Relaxed point defects in Sb3H5FK9 (P4mm)

Each is one defect in a periodic cell, named by the atoms that it adds and removes. Nearby atoms may have rearranged, and its site needn't be the most stable one. Unless it was free, the lattice is the bulk crystal's, which may come from another functional.

Sb in place of one K atom (F4H20K35Sb13, charge -1, atomic moments summing to 0.5 μB), relaxed in r2SCAN+rVV10:
72
Lattice="10.985 0 0 0 10.985 0 0 0 15.4313" pbc="T T T"
K 8.241 2.793 0.097
Sb 5.492 5.58 0.124
Sb 10.983 5.595 0.117
K 8.241 8.259 0.087
K 2.746 8.788 0.138
K 2.752 2.082 0.219
H 0.925 10.909 1.155
H 4.584 10.896 1.162
H 5.573 5.293 1.849
H 10.901 5.252 1.831
K 2.744 5.436 2.493
K 0.102 2.448 2.599
K 5.396 2.461 2.605
K 5.546 8.459 2.61
K 10.933 8.475 2.606
K 8.234 0.039 2.664
H 8.241 2.757 2.672
H 2.746 2.93 2.653
K 8.242 5.505 2.729
H 8.239 8.284 2.689
H 2.757 8.979 2.881
Sb 2.761 10.754 3.246
K 2.741 2.726 5.221
Sb 0.003 5.486 5.167
Sb 5.474 5.489 5.161
K 8.247 2.718 5.25
K 2.728 8.02 5.335
K 8.235 8.347 5.272
Sb 5.523 10.956 5.298
Sb 10.955 10.954 5.3
H 7.324 0.096 5.529
H 9.148 0.079 5.537
H 0.064 5.559 6.927
H 5.44 5.556 6.923
K 8.238 5.503 7.74
K 0.001 2.73 7.779
K 5.496 2.728 7.776
F 2.748 2.766 7.791
F 8.241 2.8 7.801
K 2.747 5.445 7.821
F 2.743 8.174 7.834
K 5.488 8.247 7.829
F 8.231 8.208 7.813
K 10.976 8.251 7.834
K 2.743 10.964 7.757
K 8.235 0 7.994
Sb 0.009 0.001 10.241
Sb 5.482 0 10.241
K 2.752 2.818 10.349
K 8.244 2.81 10.344
Sb 5.497 5.487 10.323
Sb 10.979 5.493 10.321
K 8.237 8.178 10.347
K 2.749 8.123 10.373
H 5.492 0.014 11.995
H 10.977 0.019 11.995
H 0.06 5.488 12.075
H 5.443 5.482 12.077
K 2.746 0.002 12.67
K 8.239 0.005 12.82
H 8.24 2.761 12.921
K 0.01 8.243 12.921
K 5.483 8.239 12.928
H 8.24 8.218 12.912
H 2.75 2.727 12.987
K 0.025 2.759 12.955
K 5.473 2.756 12.957
K 8.243 5.491 12.984
H 2.746 8.221 12.986
K 2.749 5.458 13.26
Sb 10.767 0.001 15.251
Sb 5.714 10.982 15.25

Sb in place of one H atom (F4H19K36Sb13, charge +2), loosely relaxed in r2SCAN+rVV10:
72
Lattice="10.985 0 0 0 10.985 0 0 0 15.4313" pbc="T T T"
K 8.211 2.743 0.085
Sb 5.693 5.799 0.065
K 2.924 8.261 0.078
K 8.233 8.319 0.119
Sb 5.628 10.83 0.132
Sb 10.951 0.252 0.253
Sb 10.968 5.18 0.265
Sb 1.428 2.709 0.582
H 5.355 5.194 1.698
H 5.445 10.882 1.883
H 10.691 5.463 1.986
H 10.702 10.932 1.978
H 2.67 8.229 2.631
K 5.482 2.652 2.747
H 8.046 2.745 2.692
K 2.718 5.542 2.668
H 8.332 8.242 2.681
K 2.693 10.916 2.685
K 8.074 5.507 2.786
K 5.492 8.225 2.759
K 8.121 10.967 2.843
K 10.976 8.217 2.925
K 10.543 2.745 3.299
Sb 5.397 5.472 5.139
K 2.717 2.757 5.198
Sb 10.951 10.941 5.243
Sb 5.402 10.98 5.164
K 7.92 2.759 5.316
Sb 10.951 5.532 5.251
K 2.748 8.215 5.26
K 8.211 8.226 5.277
H 5.405 0.085 6.916
H 5.375 5.381 6.889
H 0.041 5.511 7
H 0.018 10.944 7.002
F 2.723 2.745 7.667
K 10.958 2.743 7.68
K 5.488 8.246 7.742
K 5.458 2.746 7.847
F 8.23 2.753 7.779
K 2.738 5.522 7.809
K 8.232 5.518 7.792
K 0.002 8.238 7.843
F 2.735 8.247 7.774
F 8.238 8.254 7.785
K 2.734 10.961 7.772
K 8.232 10.977 7.796
K 2.644 2.718 10.165
K 8.561 2.76 10.25
Sb 5.54 5.618 10.188
Sb 5.538 10.903 10.216
Sb 0.054 5.52 10.31
K 8.245 8.244 10.31
K 2.824 8.285 10.301
Sb 0.049 10.977 10.315
H 5.527 5.546 11.945
H 5.486 0.002 11.982
K 5.747 2.781 12.037
H 0.055 0.034 12.084
H 0.04 5.484 12.083
H 3.112 2.774 12.631
K 0.159 2.758 12.722
K 0.066 8.249 12.691
K 2.845 5.47 12.835
K 8.246 0.016 12.853
H 8.34 2.745 12.878
K 8.253 5.488 12.876
H 2.751 8.266 12.939
K 5.529 8.257 12.854
K 2.827 0.091 12.959
H 8.343 8.24 12.975
K 4.363 2.851 14.817

Sb in place of one H atom (F4H19K36Sb13, charge -2), loosely relaxed in r2SCAN+rVV10:
72
Lattice="10.985 0 0 0 10.985 0 0 0 15.4313" pbc="T T T"
Sb 5.493 0.001 0.018
Sb 5.484 5.492 0.019
Sb 10.981 5.486 0.02
K 2.308 2.303 0.1
K 8.686 2.298 0.103
K 2.309 8.675 0.096
K 8.684 8.678 0.102
Sb 10.964 0.003 1.655
H 0.014 5.477 1.787
H 5.493 5.484 1.773
H 5.464 10.971 1.787
K 5.488 2.777 2.405
K 2.786 5.487 2.419
K 8.198 5.486 2.397
K 5.488 8.191 2.41
H 2.845 2.843 2.663
H 8.13 2.848 2.662
H 2.843 8.134 2.657
H 8.13 8.127 2.657
K 10.983 2.975 2.991
K 10.984 7.993 2.952
K 2.971 10.982 2.965
K 7.987 10.982 2.976
K 2.805 2.79 5.226
K 8.182 2.794 5.224
Sb 5.49 5.497 5.166
K 2.786 8.191 5.22
K 8.199 8.184 5.216
Sb 10.98 10.983 5.327
Sb 5.485 0.006 5.359
Sb -0.001 5.497 5.358
H 5.492 5.484 6.942
H 5.471 0.002 7.117
H 10.982 0.002 7.108
H 0.004 5.507 7.118
K 2.697 0.004 7.781
K 8.282 0.002 7.776
K 0.002 2.706 7.777
F 2.796 2.797 7.761
K 5.496 2.754 7.781
F 8.193 2.797 7.758
K 2.758 5.499 7.778
K 8.232 5.497 7.778
F 2.793 8.196 7.755
K 5.496 8.229 7.771
F 8.195 8.194 7.753
K 0.001 8.291 7.781
Sb 0 0.013 10.099
Sb 5.499 0.004 10.191
Sb 0.003 5.491 10.193
K 2.821 2.831 10.292
K 8.174 2.822 10.292
Sb 5.496 5.495 10.292
K 2.835 8.164 10.287
K 8.158 8.169 10.288
H 10.962 0.023 11.855
H 5.518 10.982 11.947
H 5.491 5.498 12.03
H 10.978 5.479 11.951
K 2.841 0.004 12.558
K 8.155 0.002 12.584
K 0.004 2.835 12.588
K 0.004 8.151 12.552
H 2.819 2.817 12.882
H 8.175 2.814 12.887
H 2.822 8.167 12.873
H 8.173 8.171 12.88
K 5.495 2.756 13.147
K 2.754 5.495 13.146
K 8.228 5.495 13.15
K 5.495 8.23 13.148
Sb 0.022 10.971 14.286

Sb in place of one H atom (F4H19K36Sb13, charge +1, atomic moments summing to 0.4 μB), loosely relaxed in r2SCAN+rVV10:
72
Lattice="10.985 0 0 0 10.985 0 0 0 15.4313" pbc="T T T"
Sb 5.718 5.717 0.038
K 8.408 2.745 0.087
Sb 0.036 5.584 0.113
K 2.856 8.236 0.066
K 8.312 8.263 0.112
Sb 0.008 10.831 0.115
Sb 5.672 10.866 0.077
Sb 1.024 2.686 0.505
H 5.298 5.182 1.661
H 10.66 5.799 1.819
H 10.66 10.588 1.825
H 5.42 10.951 1.813
K 2.652 5.519 2.581
H 2.726 8.234 2.645
K 2.647 10.955 2.564
K 5.577 2.66 2.711
H 8.12 2.747 2.705
K 8.15 5.518 2.721
K 5.503 8.231 2.686
H 8.278 8.239 2.708
K 8.186 10.955 2.746
K 0.006 8.217 2.902
K 10.584 2.768 3.398
Sb 5.415 5.48 5.118
Sb 5.428 10.983 5.143
K 2.777 2.745 5.211
K 7.928 2.752 5.318
Sb 10.97 5.556 5.299
K 2.774 8.24 5.255
K 8.205 8.229 5.283
Sb 10.973 10.935 5.275
H 5.426 0.118 6.898
H 5.409 5.368 6.877
H 0.019 10.943 7.035
H 0.023 5.529 7.053
K 0.001 2.747 7.732
F 2.75 2.753 7.692
F 8.23 2.75 7.782
K 2.751 5.529 7.804
K 8.238 5.516 7.81
K 5.486 8.244 7.762
F 8.23 8.25 7.798
F 2.752 8.255 7.786
K 2.752 10.97 7.785
K 8.241 10.971 7.803
K 5.476 2.751 7.879
K 0.01 8.244 7.852
K 2.734 2.73 10.209
Sb 5.546 5.562 10.218
K 8.476 2.745 10.273
Sb 0.056 5.518 10.291
K 8.25 8.246 10.334
K 2.797 8.284 10.33
Sb 5.55 10.949 10.25
Sb 0.057 10.976 10.301
H 0.03 5.502 12.046
H 5.509 5.555 11.973
H 5.454 10.978 11.995
H 0.038 0.007 12.056
K 5.753 2.78 12.332
K 0.154 2.762 12.656
H 3.101 2.775 12.679
K 0.039 8.238 12.827
H 8.384 2.741 12.877
K 2.809 5.466 12.902
K 8.297 5.496 12.905
H 8.266 8.231 12.931
H 2.772 8.262 12.916
K 5.519 8.263 12.883
K 8.284 10.979 12.906
K 2.774 0.094 13.023
K 4.067 2.843 15.034

Sb in place of one H atom (F4H19K36Sb13, charge -1, atomic moments summing to 0.5 μB), loosely relaxed in r2SCAN+rVV10:
72
Lattice="10.985 0 0 0 10.985 0 0 0 15.4313" pbc="T T T"
Sb 5.492 0.002 0.018
Sb 5.488 5.493 0.008
Sb 10.981 5.493 0.019
K 2.417 2.416 0.079
K 8.624 2.36 0.095
K 2.37 8.614 0.088
K 8.571 8.569 0.079
Sb 10.969 0.003 1.63
H 0.01 5.482 1.786
H 5.495 5.486 1.768
H 5.48 10.973 1.787
K 5.484 2.787 2.447
K 8.193 5.495 2.445
K 2.793 5.484 2.454
K 5.495 8.188 2.452
H 2.789 2.788 2.655
H 8.148 2.833 2.662
H 2.829 8.152 2.661
H 8.191 8.19 2.653
K 7.983 0.017 2.998
K 10.963 2.989 3.004
K 0.019 7.986 2.981
K 2.985 10.961 2.988
K 2.816 2.806 5.23
K 8.16 2.818 5.233
Sb 5.491 5.492 5.153
K 2.81 8.168 5.233
K 8.181 8.17 5.227
Sb 10.981 10.979 5.302
Sb 5.486 0.002 5.354
Sb 10.981 5.495 5.352
H 5.494 5.486 6.918
H 5.48 0.001 7.106
H 10.98 0.005 7.071
H 0.003 5.503 7.107
K 8.274 0.004 7.772
K 10.982 2.711 7.771
F 2.789 2.789 7.759
K 5.491 2.761 7.785
F 8.191 2.796 7.759
K 2.762 5.493 7.781
K 8.225 5.497 7.782
F 2.793 8.193 7.76
K 5.496 8.224 7.779
F 8.198 8.198 7.757
K 0.002 8.28 7.774
K 2.704 10.984 7.773
Sb 0.001 0.006 10.099
Sb 5.498 0.001 10.202
Sb 0 5.492 10.201
K 2.822 2.829 10.287
K 8.162 2.831 10.286
Sb 5.498 5.495 10.31
K 2.839 8.154 10.284
K 8.158 8.164 10.286
H 10.968 0.024 11.833
H 10.983 5.49 11.96
H 5.502 10.978 11.96
H 5.493 5.495 12.066
K 0.02 8.15 12.548
K 8.153 0.018 12.568
K 10.971 2.838 12.57
K 2.84 10.97 12.551
H 2.767 2.765 12.886
H 8.193 2.793 12.882
H 2.8 8.187 12.877
H 8.224 8.221 12.886
K 5.494 2.751 13.111
K 2.753 5.494 13.11
K 8.233 5.493 13.114
K 5.494 8.231 13.114
Sb 0.017 10.975 14.357

Sb in place of one F atom (F3H20K36Sb13, charge +4), loosely relaxed in r2SCAN+rVV10:
72
Lattice="10.985 0 0 0 10.985 0 0 0 15.4313" pbc="T T T"
K 8.288 2.571 0.045
K 2.694 2.778 0.026
K 2.649 8.094 0.016
Sb 10.976 10.897 0.039
Sb 10.953 5.438 0.087
K 8.324 8.243 0.057
H 5.405 5.413 1.679
H 5.539 10.881 1.712
H 0.032 5.466 1.844
H 0.019 10.906 1.788
K 8.151 5.395 2.274
K 2.82 10.846 2.332
K 5.512 2.64 2.372
K 5.452 8.153 2.417
K 0.037 2.66 2.483
K 2.769 5.43 2.522
K 8.247 10.906 2.505
H 2.782 2.72 2.566
K 0.047 8.193 2.613
H 8.271 2.74 2.651
H 8.235 8.045 2.71
H 2.745 8.118 2.685
K 2.775 2.063 4.926
Sb 5.627 10.93 4.968
Sb 10.977 10.91 5.126
K 8.347 2.473 5.177
K 8.149 8.419 5.219
Sb 5.475 5.086 5.255
K 2.969 8.484 5.31
Sb 1.22 5.461 5.862
H 5.932 6.524 6.16
H 4.674 0.007 6.431
H 10.952 0.116 6.875
Sb 3.535 4.347 7.244
H 0.14 5.28 7.238
K 5.967 2.193 7.678
F 8.462 2.694 7.742
F 8.287 8.129 7.738
K 10.951 8.438 7.73
K 2.572 0.193 7.847
K 8.352 5.424 7.783
K 5.485 8.595 7.807
F 2.795 8.711 7.932
K 8.402 10.877 7.862
K 10.981 2.688 7.981
K 2.129 6.655 9.21
Sb 5.234 5.396 9.38
Sb 5.658 0.191 10.319
K 8.275 8.257 10.328
Sb 0.016 10.957 10.322
K 2.739 2.62 10.409
K 8.244 2.624 10.381
Sb 10.523 5.279 10.523
K 3.031 9.189 10.508
H 4.124 4.986 10.677
H 5.271 10.747 11.962
H 0.083 10.968 12.068
H 10.773 5.406 12.246
H 2.768 8.118 12.784
H 2.752 2.74 12.887
H 8.179 2.701 12.936
H 8.17 8.145 12.885
K 10.942 8.186 12.895
K 8.249 10.925 12.935
K 10.917 2.652 12.991
K 5.499 2.611 13.06
K 2.557 5.436 13.059
K 5.506 8.205 13.136
K 8.215 5.414 13.2
K 2.703 0.027 13.256
Sb 5.419 5.419 15.371
Sb 5.544 10.897 15.396

Sb in place of one F atom (F3H20K36Sb13, charge +3, atomic moments summing to 0.4 μB), loosely relaxed in r2SCAN+rVV10:
72
Lattice="10.985 0 0 0 10.985 0 0 0 15.4313" pbc="T T T"
K 8.242 2.58 0.045
K 2.711 2.738 0.023
K 2.652 8.109 0.028
Sb 5.496 10.895 0.018
Sb 10.961 10.881 0.047
Sb 10.947 5.42 0.067
K 8.3 8.229 0.06
H 5.439 5.417 1.674
H 0.054 5.42 1.826
H 10.971 10.83 1.801
H 5.477 10.895 1.771
K 8.175 5.39 2.327
K 0.01 2.64 2.479
K 5.49 2.653 2.456
K 2.792 5.401 2.539
K 5.471 8.163 2.46
K 2.746 10.833 2.49
H 2.744 2.682 2.577
H 8.246 2.723 2.648
K 8.239 10.894 2.561
K 0.037 8.118 2.692
H 2.756 8.097 2.693
H 8.236 8.053 2.692
K 2.688 2.264 5.018
Sb 5.588 5.251 5.115
Sb 5.537 10.944 5.099
K 8.403 2.495 5.18
H 5.566 7.03 5.202
K 8.181 8.395 5.22
Sb 0.001 10.881 5.154
K 2.864 8.274 5.345
Sb 0.835 5.372 5.673
H 0.021 0.076 6.905
H 5.565 10.821 6.853
Sb 3.604 4.813 7.086
H 0.25 5.473 7.32
K 2.795 0.053 7.599
K 5.864 2.412 7.744
F 8.402 2.684 7.735
F 8.244 8.119 7.746
K 8.355 5.429 7.757
K 5.451 8.242 7.787
K 10.966 8.332 7.799
K 8.33 10.869 7.832
K 10.954 2.714 7.967
F 2.737 8.574 7.979
K 2.33 6.549 9.452
Sb 5.519 5.376 9.896
Sb 10.956 0.026 10.271
Sb 5.663 0.118 10.261
K 2.769 2.638 10.305
K 8.196 8.226 10.327
K 8.226 2.634 10.367
Sb 10.529 5.304 10.499
K 2.927 9.283 10.477
H 4.18 4.884 10.898
H 5.183 10.764 11.914
H 0.161 10.959 12.013
H 10.775 5.43 12.226
H 2.735 2.71 12.847
H 2.719 8.141 12.757
H 8.179 2.675 12.934
H 8.174 8.175 12.899
K 10.911 8.192 12.881
K 8.238 10.926 12.918
K 5.488 2.642 12.971
K 10.914 2.655 12.957
K 5.486 8.16 13.027
K 2.578 5.429 13.083
K 8.15 5.413 13.102
K 2.691 0.023 13.278
Sb 5.423 5.415 15.36

H in place of one K atom (F4H21K35Sb12, charge -2), loosely relaxed in r2SCAN+rVV10:
72
Lattice="10.985 0 0 0 10.985 0 0 0 15.4313" pbc="T T T"
Sb 5.527 5.498 0.02
Sb 10.932 5.495 0.013
K 2.821 2.22 0.145
K 8.169 2.703 0.061
K 8.185 8.295 0.062
K 2.815 8.774 0.147
H 1.079 0.024 1.217
H 5.544 5.444 1.779
H 10.972 5.49 1.772
H 3.601 0.013 2.182
K 2.763 5.492 2.509
K 8.17 0 2.577
K 5.398 2.526 2.57
K 0.046 2.625 2.588
H 8.248 2.76 2.637
H 2.714 2.937 2.598
K 8.231 5.493 2.623
H 2.714 8.057 2.597
H 8.251 8.229 2.635
K 0.047 8.363 2.588
K 5.403 8.443 2.56
H 3.019 0.036 2.702
K 2.755 2.485 5.111
Sb 5.506 5.493 5.141
Sb 10.968 5.492 5.144
K 2.755 8.5 5.11
Sb 10.958 0.007 5.246
K 8.226 2.718 5.188
K 8.229 8.262 5.187
Sb 5.52 0.003 5.292
H 5.533 5.491 6.914
H 10.94 5.489 6.91
H 10.834 10.983 7.003
H 5.677 0.003 7.056
K 2.748 5.493 7.542
K 0.02 2.753 7.729
F 2.744 2.773 7.705
K 5.491 2.757 7.738
F 8.261 2.78 7.739
K 8.244 5.493 7.727
K 0.022 8.229 7.732
F 2.746 8.212 7.704
K 5.493 8.227 7.734
F 8.262 8.204 7.738
K 2.749 0 7.821
K 8.255 0 7.808
Sb 0.016 0.002 10.218
Sb 5.512 10.984 10.189
K 8.247 2.777 10.279
K 2.769 2.898 10.277
Sb 0.008 5.494 10.252
Sb 5.513 5.495 10.258
K 2.776 8.087 10.278
K 8.244 8.212 10.278
H 5.541 -0.001 11.938
H 0.024 0.001 11.962
H 0.065 5.491 12.009
H 5.444 5.495 12.013
K 2.83 0 12.695
K 8.233 0.002 12.853
K 0.038 2.731 12.949
H 2.757 2.754 12.899
H 8.303 2.773 12.854
H 2.76 8.232 12.902
H 8.303 8.214 12.857
K 0.042 8.253 12.944
K 5.507 2.665 12.972
K 8.24 5.491 12.955
K 5.508 8.321 12.977
K 2.762 5.492 13.222
Sb 5.654 0 15.363
Sb 10.841 0.003 15.411

H in place of one K atom (F4H21K35Sb12, charge -1, atomic moments summing to 0.4 μB), loosely relaxed in r2SCAN+rVV10:
72
Lattice="10.985 0 0 0 10.985 0 0 0 15.4313" pbc="T T T"
Sb 5.528 5.524 0.01
Sb 10.956 5.499 0.014
K 2.748 2.349 0.123
K 8.235 2.796 0.086
K 8.234 8.219 0.069
K 2.739 8.633 0.105
H 0.948 0.023 1.286
H 5.535 5.445 1.768
H 10.963 5.488 1.769
H 3.661 0.026 2.145
K 0.06 2.637 2.632
H 8.237 2.741 2.638
H 2.722 2.914 2.597
K 2.756 5.499 2.558
K 8.232 5.496 2.647
H 2.743 8.091 2.587
H 8.24 8.249 2.641
K 0.059 8.35 2.627
H 3.085 0.04 2.666
K 8.23 0.001 2.675
K 5.407 2.604 2.655
K 5.435 8.352 2.663
K 2.739 2.504 5.131
Sb 5.511 5.495 5.131
Sb 10.97 5.497 5.134
K 2.737 8.485 5.129
Sb 10.952 0.003 5.226
K 8.226 2.737 5.201
K 8.245 8.241 5.202
Sb 5.502 10.981 5.29
H 5.541 5.497 6.905
H 10.942 5.492 6.902
H 5.719 0.002 7.032
H 10.866 0.002 6.989
K 2.751 5.494 7.534
K 0.021 2.757 7.726
F 2.744 2.771 7.712
K 5.487 2.761 7.74
F 8.257 2.78 7.744
K 8.242 5.49 7.737
K 0.025 8.226 7.73
F 2.748 8.215 7.713
K 5.49 8.225 7.735
F 8.261 8.201 7.741
K 2.75 0 7.823
K 8.265 10.983 7.801
Sb 0.004 0 10.236
Sb 5.526 0.002 10.218
K 8.254 2.775 10.277
K 2.752 2.908 10.269
Sb 0.006 5.492 10.264
Sb 5.513 5.492 10.28
K 2.766 8.078 10.273
K 8.254 8.198 10.27
H 0.02 0.002 11.976
H 5.526 -0.001 11.952
H 0.071 5.49 12.021
H 5.449 5.496 12.037
K 2.774 0.004 12.648
K 8.266 10.965 12.779
K 0.034 2.74 12.904
H 2.759 2.743 12.891
K 5.477 2.726 12.887
H 8.245 2.703 12.886
K 8.242 5.486 12.919
K 0.041 8.239 12.896
H 2.771 8.249 12.896
H 8.28 8.238 12.862
K 5.504 8.27 12.888
K 2.765 5.495 13.167
Sb 10.849 0.006 15.339
Sb 5.63 0.009 15.399

H in place of one Sb atom (F4H21K36Sb11, charge +1, atomic moments summing to 0.2 μB), loosely relaxed in r2SCAN+rVV10:
72
Lattice="10.985 0 0 0 10.985 0 0 0 15.4313" pbc="T T T"
H 0.025 0.01 1.708
H 0.006 5.478 1.728
H 5.498 5.494 1.724
H 5.498 10.978 1.728
H 0.011 10.952 2.495
H 2.713 2.712 2.568
K 5.492 2.748 2.635
H 8.274 2.712 2.564
K 2.753 5.491 2.639
K 8.235 5.493 2.638
K 5.493 8.231 2.641
H 2.714 8.271 2.567
H 8.276 8.274 2.565
K 2.829 0.001 2.717
K 8.163 0.001 2.713
K 0 2.818 2.717
K 0 8.152 2.712
Sb 5.484 5.489 5.099
Sb 10.979 5.489 5.137
Sb 5.488 10.98 5.136
Sb 10.983 0.002 5.16
K 2.759 2.754 5.186
K 8.217 2.753 5.185
K 2.753 8.218 5.188
K 8.223 8.219 5.187
H 0.005 0.014 6.92
H 0.004 5.493 6.893
H 5.496 5.485 6.87
H 5.499 10.982 6.894
K 5.49 2.747 7.734
K 10.982 2.744 7.73
F 2.749 2.751 7.707
F 8.232 2.751 7.707
K 2.749 5.491 7.733
K 8.236 5.491 7.73
F 2.749 8.231 7.709
K 5.49 8.235 7.731
F 8.232 8.231 7.708
K 10.983 8.243 7.732
K 2.745 10.982 7.731
K 8.242 10.983 7.729
Sb 5.492 0.001 10.221
Sb 10.98 0.009 10.24
K 2.755 2.757 10.236
K 8.229 2.76 10.236
Sb 0 5.496 10.235
Sb 5.489 5.495 10.235
K 2.758 8.234 10.238
K 8.228 8.232 10.236
H 10.981 0.007 12.01
H 0.001 5.495 11.971
H 5.496 5.489 12.003
H 5.489 10.983 11.974
K 2.759 0.004 12.739
K 8.223 0.004 12.727
K 10.982 2.764 12.732
K 10.983 8.228 12.733
H 2.731 2.735 12.836
K 5.49 2.741 12.792
H 8.249 2.736 12.835
K 2.742 5.496 12.791
K 8.245 5.496 12.791
K 5.49 8.243 12.791
H 2.731 8.254 12.839
H 8.251 8.255 12.836
Sb 5.492 0.001 15.395
K 2.867 2.876 15.424
K 8.115 2.875 15.424
Sb 0.001 5.497 15.391
Sb 5.488 5.498 15.394
K 2.875 8.114 15.424
K 8.108 8.116 15.428

F in place of one K atom (F5H20K35Sb12, charge -2), loosely relaxed in r2SCAN+rVV10:
72
Lattice="10.985 0 0 0 10.985 0 0 0 15.4313" pbc="T T T"
Sb 10.764 0.048 0.021
Sb 10.801 5.395 0.038
Sb 5.458 5.576 0.005
K 2.654 2.524 0.073
K 8.085 2.784 0.071
K 8.08 8.299 0.079
K 2.921 9.332 0.663
H 5.944 10.477 1.145
H 0.882 0.207 1.363
H 5.558 4.754 1.539
H 0.013 5.44 1.776
K 5.016 1.702 2.618
H 8.081 2.635 2.642
H 2.616 2.813 2.588
K 2.816 5.389 2.593
K 8.071 5.404 2.645
H 2.504 7.809 2.613
K 10.943 8.187 2.585
K 10.929 2.648 2.666
H 8.124 8.236 2.653
K 8.211 10.955 2.732
K 5.315 8.239 2.787
F 3.947 10.368 2.855
K 2.785 9.001 4.851
K 2.739 2.479 5.145
Sb 10.863 5.476 5.118
K 8.051 2.715 5.216
Sb 5.474 5.459 5.194
K 8.171 8.24 5.24
Sb 10.877 0.057 5.257
Sb 5.529 0.005 5.559
H 10.823 5.475 6.884
H 10.835 0.02 7.011
H 5.468 5.618 6.955
H 5.903 0.225 7.264
K 2.675 5.608 7.402
K 0.032 8.238 7.614
F 2.681 2.834 7.711
K 10.953 2.801 7.687
K 8.19 5.519 7.738
F 2.697 8.31 7.652
K 5.423 2.831 7.797
F 8.23 2.816 7.76
F 8.276 8.22 7.772
K 5.428 8.286 7.784
K 2.732 0.047 7.881
K 8.32 0.013 7.891
Sb 0.03 0.037 10.241
K 2.65 8.113 10.234
Sb 5.518 0.068 10.268
K 8.23 2.83 10.271
K 2.689 3.015 10.262
Sb 10.942 5.538 10.257
Sb 5.465 5.571 10.252
K 8.314 8.213 10.297
H 5.526 0.04 12.01
H 5.39 5.544 11.995
H 0.072 5.574 12.004
H 0.056 10.968 11.98
K 2.752 0.026 12.683
K 8.342 0.027 12.72
K 5.468 2.848 12.815
H 8.261 2.805 12.842
K 5.453 8.259 12.832
H 2.711 2.817 12.868
K 10.97 2.764 12.903
K 8.225 5.522 12.936
H 8.3 8.235 12.888
H 2.741 8.306 12.917
K 0.074 8.247 13.144
K 2.693 5.614 13.263
Sb 5.707 0.108 14.958

F in place of one Sb atom (F5H20K36Sb11, charge +2), loosely relaxed in r2SCAN+rVV10:
72
Lattice="10.985 0 0 0 10.985 0 0 0 15.4313" pbc="T T T"
K 2.897 2.909 0.024
K 8.022 2.97 0.009
K 7.996 8.004 0.01
K 2.936 8.068 0.018
H 5.505 5.495 1.732
H 10.965 5.482 1.716
H 5.47 10.972 1.711
F 0.013 0.008 1.79
K 8.364 0.004 2.391
K 2.574 0.003 2.544
K 10.967 8.374 2.503
K 10.965 2.591 2.565
H 2.689 2.7 2.596
H 8.265 2.697 2.577
H 2.691 8.288 2.586
H 8.272 8.29 2.576
K 5.47 2.688 2.681
K 2.691 5.492 2.655
K 8.266 5.49 2.681
K 5.476 8.285 2.718
H 10.757 10.929 3.852
Sb 5.458 5.5 5.123
Sb 10.963 5.489 5.123
Sb 5.526 10.983 5.148
K 2.787 2.842 5.21
K 8.181 2.81 5.205
K 8.193 8.148 5.202
K 2.737 8.168 5.205
H 1.624 0.117 5.358
Sb 10.891 10.976 5.577
H 5.47 5.478 6.883
H 10.965 5.492 6.886
H 5.479 10.977 6.905
F 2.696 2.71 7.736
K 5.456 2.745 7.742
F 8.189 2.736 7.743
F 2.704 8.24 7.738
K 5.457 8.221 7.727
F 8.201 8.231 7.737
K 10.938 2.833 7.843
K 2.731 5.484 7.756
K 8.19 5.473 7.755
K 10.94 8.136 7.851
K 2.8 10.964 7.871
K 8.133 10.976 7.891
K 2.749 2.793 10.272
K 8.154 2.786 10.272
Sb 5.446 5.483 10.277
Sb 10.947 5.484 10.259
K 2.751 8.175 10.272
K 8.154 8.181 10.267
Sb 5.452 10.978 10.259
Sb 10.935 10.975 10.284
H 5.446 5.471 12.034
H 10.955 5.48 12.011
H 5.461 10.969 12.012
H 10.982 10.982 12.048
K 10.95 2.818 12.693
K 10.951 8.147 12.695
K 2.796 10.976 12.688
K 8.131 10.975 12.692
K 5.457 2.733 12.832
K 8.206 5.484 12.796
K 5.46 8.231 12.812
H 2.663 2.687 12.892
H 8.254 2.688 12.89
K 2.707 5.484 12.856
H 2.666 8.28 12.891
H 8.251 8.274 12.884
Sb 5.444 5.482 15.407
Sb 10.949 5.492 15.393
Sb 5.471 10.981 15.388

F in place of one H atom (F5H19K36Sb12, charge -2), loosely relaxed in r2SCAN+rVV10:
72
Lattice="10.985 0 0 0 10.985 0 0 0 15.4313" pbc="T T T"
K 2.59 2.605 0.013
K 8.385 2.616 0.017
Sb 5.49 5.496 0.016
K 2.611 8.387 0.012
K 8.363 8.372 0.016
H 10.973 5.42 1.737
H 5.468 10.976 1.738
H 5.496 5.49 1.778
K 10.982 8.474 2.537
K 8.486 10.982 2.541
K 10.983 2.487 2.566
K 5.491 2.703 2.575
H 2.756 2.757 2.611
H 8.225 2.756 2.609
K 2.697 5.492 2.574
K 8.27 5.489 2.6
H 2.756 8.226 2.612
H 8.222 8.223 2.609
K 5.488 8.27 2.595
K 2.508 10.983 2.554
F 0.018 10.971 3.054
Sb 5.481 0.002 5.138
Sb 5.476 5.494 5.121
Sb 10.972 5.492 5.138
K 8.316 2.643 5.2
K 2.657 2.67 5.201
K 2.645 8.315 5.201
K 8.325 8.338 5.197
Sb 10.973 0.008 5.654
H 5.512 -0.001 6.906
H 0.004 5.484 6.907
H 5.489 5.491 6.896
H 10.977 0.004 7.475
K 5.489 2.747 7.695
F 2.802 2.808 7.746
F 8.178 2.804 7.743
K 2.746 5.496 7.704
K 8.236 5.494 7.689
F 2.8 8.182 7.745
K 5.489 8.237 7.693
F 8.177 8.183 7.743
K 2.737 0.003 7.843
K 8.245 0 7.858
K 10.983 2.741 7.851
K 10.981 8.249 7.851
Sb 0.001 0 10.293
Sb 5.491 0.004 10.267
K 2.781 2.773 10.282
K 8.206 2.787 10.278
Sb 5.49 5.499 10.259
Sb 10.982 5.5 10.267
K 2.773 8.221 10.281
K 8.214 8.205 10.278
H 5.484 0.002 12.014
H 0.004 5.503 12.014
H 5.497 5.487 12.016
H 0.004 0.001 12.072
K 2.658 0.003 12.836
K 8.325 0.002 12.813
K 10.984 2.662 12.809
H 2.802 2.803 12.846
H 8.179 2.803 12.839
H 2.797 8.184 12.846
H 8.181 8.182 12.84
K 10.982 8.327 12.838
K 5.489 2.733 12.983
K 2.734 5.494 12.978
K 8.253 5.492 12.974
K 5.487 8.25 12.972
Sb 10.973 0.009 15.134
Sb 5.484 0.003 15.414
Sb 10.982 5.497 15.411
